Relaxed point defects in YTaO4 (P2/c)

Each is one defect in a periodic cell, named by the atoms that it adds and removes. Nearby atoms may have rearranged, and its site needn't be the most stable one. Unless it was free, the lattice is the bulk crystal's, which may come from another functional.

One interstitial H atom (HO32Ta8Y8, net moment 1 μB), relaxed in r2SCAN with the lattice free:
49
Lattice="4.5368 5.5081 5.2454 4.4999 -5.4971 5.2656 -7.815 0.0119 -21.0481" pbc="T T T"
O -4.495 -0.46 -16.351
O -4.655 2.385 -15.803
H -3.087 -4.514 -14.61
Y -3.42 -1.262 -14.496
O -4.808 0.485 -13.708
O -2.248 -3.061 -13.213
O -2.186 2.401 -13.215
O -2.37 -0.439 -12.655
Ta -1.201 -1.668 -11.88
Y -3.743 1.306 -11.862
Ta -1.143 3.837 -11.884
O 0.004 -0.485 -11.098
O -2.51 -2.379 -10.569
O -2.444 3.135 -10.567
O -0.105 2.405 -10.545
O -2.655 0.499 -10.023
Ta -1.47 1.721 -9.256
Ta -1.49 -3.806 -9.235
Y 1.033 -1.377 -9.237
O -0.23 0.523 -8.496
O -0.462 -2.396 -7.896
O -0.449 3.14 -7.923
O 2.148 -0.48 -7.405
Y 0.796 1.312 -6.606
O -0.595 -0.409 -5.848
O -0.744 2.422 -5.278
O 1.857 0.492 -4.768
Y 0.475 -1.254 -4.005
O -0.893 0.488 -3.213
O 1.702 -3.096 -2.679
O 1.724 2.415 -2.698
O 1.531 -0.453 -2.091
O 1.58 5.042 -2.149
Y 0.179 1.306 -1.409
Ta 2.737 -1.678 -1.35
Ta 2.766 3.836 -1.332
O 3.891 -0.439 -0.557
O 1.402 -2.363 -0.035
O 3.886 2.524 -0.006
O 0.95 0.574 0.642
Ta 2.418 -3.794 1.278
Y 5.005 -1.266 1.282
Ta 2.541 1.754 1.332
O 3.646 0.439 2.052
O 3.457 -2.396 2.62
O 3.47 3.166 2.585
Y 4.705 1.272 3.898
O 5.951 -2.344 5.217
O 5.759 0.507 5.75
